Relaxed surfaces of TiZr3N4 (C2/m)

Miller indices refer to the conventional cell with roughly a = 10.6 Å, b = 3.2 Å, c = 5.5 Å, beta = 100.0°. A slab's termination, or an adsorbate's site, needn't be the most stable one. Unless it was free, the lattice is the bulk crystal's, which may come from another functional.

A (31-1) slab (20 N, 5 Ti and 15 Zr atoms), relaxed in r2SCAN:
40
Lattice="6.3822 0 0 -3.1883 6.3751 0 0 0 24.1121" pbc="T T F"
N -0.032 3.212 7.484
N 3.23 3.221 7.485
N -3.152 6.343 7.547
N -0.035 6.344 7.485
Zr 1.589 1.545 7.634
Zr 4.794 1.629 7.645
Zr 1.608 4.788 7.628
Ti -1.61 4.78 7.761
Zr 3.2 0.002 9.805
N 1.561 1.562 9.787
N 4.824 1.555 9.837
Zr -0.018 3.177 9.807
Zr 3.212 3.202 9.805
N -1.628 4.827 9.795
N 1.632 4.81 9.784
Ti 3.185 6.371 9.801
N 6.35 0.045 12.007
N 3.224 0.037 12.053
Zr 1.596 1.598 12.056
Ti 4.787 1.598 12.056
N -0.032 3.159 12.059
N 3.224 3.15 12.106
Zr -1.616 4.761 12.057
Zr 1.619 4.81 12.055
Zr 3.21 0.019 14.305
N 1.631 1.634 14.325
N 4.75 1.641 14.275
Zr -0.009 3.193 14.307
Ti 3.201 3.2 14.311
N 1.631 4.743 14.317
N -1.629 4.761 14.328
Zr 3.174 6.368 14.307
Ti 1.613 4.79 16.351
Zr 4.779 1.566 16.467
Zr 1.603 1.65 16.479
Zr -1.605 4.783 16.484
N 0.038 3.227 16.627
N 3.155 3.228 16.565
N 3.156 6.35 16.628
N 0.035 6.359 16.628

A (101) slab (20 N, 5 Ti and 15 Zr atoms), relaxed in r2SCAN:
40
Lattice="3.1908 0 0 0 12.7457 0 0 0 24.1051" pbc="T T F"
N 0 12.731 7.436
N 0 3.229 7.496
N 0 6.462 7.527
N 0 9.476 7.525
Zr 1.595 1.622 7.622
Zr 1.595 4.832 7.641
Zr 1.595 11.103 7.627
Ti 1.595 7.963 7.766
Zr 0 0.007 9.791
N 1.595 1.676 9.755
Ti 0 3.197 9.771
N 1.595 4.719 9.779
Zr 0 6.382 9.81
N 1.595 7.972 9.822
Zr 0 9.567 9.83
N 1.595 11.161 9.837
Zr 1.595 1.606 11.992
N 0 3.195 11.975
N 0 12.683 12.029
Zr 1.595 4.79 12.053
N 0 6.385 12.13
Zr 1.595 7.975 12.113
N 0 9.643 12.077
Ti 1.595 11.163 12.053
Zr 0 0.014 14.275
N 1.595 1.609 14.283
Zr 0 3.198 14.295
N 1.595 4.861 14.326
Ti 0 6.383 14.334
Zr 0 9.573 14.314
N 1.595 11.165 14.268
N 1.595 7.904 14.351
Ti 1.595 1.618 16.34
Zr 1.595 4.749 16.464
Zr 1.595 7.959 16.484
Zr 1.595 11.224 16.478
N 0 0.105 16.58
N 0 3.119 16.578
N 0 6.352 16.609
N 0 9.596 16.669
